Relaxed surfaces of PdMg3P2 (P-4m2)

Miller indices refer to the conventional cell with roughly a = 4.3 Å, c = 6.1 Å. A slab's termination, or an adsorbate's site, needn't be the most stable one. Unless it was free, the lattice is the bulk crystal's, which may come from another functional.

A (101) slab (15 Mg, 10 P and 5 Pd atoms), relaxed in r2SCAN with the first 14 atoms held:
30
Lattice="4.239 0 0 0 7.3638 0 0 0 29.9179" pbc="T T F"
P 2.12 3.748 11.517
P 0 7.362 11.469
Mg 2.12 1.263 12.359
Mg 0 4.945 12.359
Pd 0 0.043 14.092
Mg 2.12 3.725 14.092
P 0 4.922 14.935
P 2.12 1.308 14.983
Mg 0 2.505 15.825
Mg 2.12 6.187 15.825
Mg 2.12 1.285 17.559
Pd 0 4.967 17.559
P 0 2.482 18.401
P 2.12 6.231 18.449
Mg 2.12 1.216 6.923
P 0 2.507 7.582
Pd 0 4.984 7.907
P 2.12 6.246 7.964
Mg 2.12 3.572 8.844
Mg 0 0.256 8.87
Mg 2.12 6.158 10.493
Pd 0 2.473 11.088
Mg 2.12 3.786 19.197
Mg 0 0.05 19.331
Pd 0 3.03 20.784
Mg 2.12 6.089 21.018
P 2.12 3.842 22.032
P 0 7.287 21.995
Mg 2.12 1.428 22.072
Mg 0 4.869 22.898

A (100) slab (24 Mg, 16 P and 8 Pd atoms), relaxed in r2SCAN with the first 30 atoms held:
48
Lattice="4.239 0 0 0 12.0426 0 0 0 31.276" pbc="T T F"
Mg 2.12 0 11.399
Mg 2.12 3.011 11.399
P 0 4.475 11.399
Mg 2.12 6.021 11.399
Mg 2.12 9.032 11.399
P 0 10.496 11.399
Pd 0 0 13.519
P 2.12 1.547 13.519
Mg 0 3.011 13.519
Pd 0 6.021 13.519
P 2.12 7.568 13.519
Mg 0 9.032 13.519
Mg 2.12 0 15.638
Mg 2.12 3.011 15.638
P 0 4.475 15.638
Mg 2.12 6.021 15.638
Mg 2.12 9.032 15.638
P 0 10.496 15.638
Pd 0 0 17.758
P 2.12 1.547 17.758
Mg 0 3.011 17.758
Pd 0 6.021 17.758
P 2.12 7.568 17.758
Mg 0 9.032 17.758
Mg 2.12 0 19.877
Mg 2.12 3.011 19.877
P 0 4.475 19.877
Mg 2.12 6.021 19.877
Mg 2.12 9.032 19.877
P 0 10.496 19.877
P 0 4.231 6.961
Mg 2.12 2.761 7.067
Mg 2.12 5.59 7.822
P 2.12 1.493 9.244
Mg 0 3.016 9.219
P 2.12 7.693 9.213
Mg 0 9.112 9.215
Pd 0 6.24 9.67
Pd 0 0.281 9.795
Pd 0 6.303 21.481
Pd 0 0.219 21.606
P 2.12 7.514 22.032
P 2.12 1.672 22.063
Mg 0 3.091 22.061
Mg 0 9.037 22.057
Mg 2.12 11.612 23.454
Mg 2.12 8.783 24.209
P 0 10.252 24.315

A (201) slab (18 Mg, 12 P and 6 Pd atoms), relaxed in r2SCAN with the first 14 atoms held:
36
Lattice="4.239 0 0 0 12.7668 0 0 0 26.3155" pbc="T T F"
Mg 2.12 0.729 11.159
Mg 0 7.112 11.159
P 0 2.11 11.645
Mg 2.12 3.568 12.158
Pd 0 9.952 12.158
P 2.12 11.411 12.672
Mg 0 0.025 13.158
Mg 2.12 6.408 13.158
P 0 7.789 13.644
Pd 0 2.865 14.157
Mg 2.12 9.248 14.157
P 2.12 4.324 14.671
Mg 0 5.705 15.157
Mg 2.12 12.088 15.157
Mg 2.12 1.748 6.969
P 0 3.224 7.337
Mg 2.12 4.094 8.648
P 2.12 12.704 8.688
Mg 2.12 7.82 9.028
Pd 0 11.471 8.966
Mg 0 1.382 9.117
P 0 9.074 9.487
Mg 2.12 10.529 10.253
Pd 0 4.376 10.607
P 2.12 5.747 10.593
P 0 0.695 15.564
Pd 0 8.972 15.809
Mg 2.12 2.151 16.092
P 2.12 10.156 16.792
Mg 2.12 4.81 17.253
Mg 0 11.531 17.322
Mg 2.12 7.767 17.428
Pd 0 1.57 17.729
P 0 6.238 17.781
P 2.12 2.702 18.671
Mg 0 3.917 19.16

A (112) slab (15 Mg, 10 P and 5 Pd atoms), relaxed in r2SCAN with the first 6 atoms held:
30
Lattice="5.9949 0 0 0 8.4967 0 0 0 22.875" pbc="T T F"
Pd 0 0.037 11.437
Mg 2.997 0.037 11.437
Mg 0 4.286 11.437
Mg 2.997 4.286 11.437
P 4.496 6.381 11.408
P 4.496 2.191 11.467
P 4.945 2.137 6.749
Mg 0.08 8.394 6.963
P 4.403 6.487 7.183
Mg 3.255 3.896 7.462
Mg 3.348 0.419 7.57
Pd 5.802 4.369 7.636
P 1.455 0.019 9.216
Mg 5.819 2.112 9.179
Mg 2.944 6.406 9.23
P 1.5 4.308 9.325
Mg 5.903 6.485 9.286
Pd 2.603 2.118 9.76
Pd 2.603 6.454 13.115
Mg 5.903 2.086 13.589
Mg 2.944 2.166 13.645
P 1.5 4.263 13.55
P 1.455 0.056 13.659
Mg 5.819 6.459 13.696
Pd 5.802 4.203 15.239
Mg 3.348 8.153 15.305
Mg 3.255 4.675 15.413
P 4.403 2.085 15.692
Mg 0.08 0.177 15.912
P 4.945 6.434 16.126
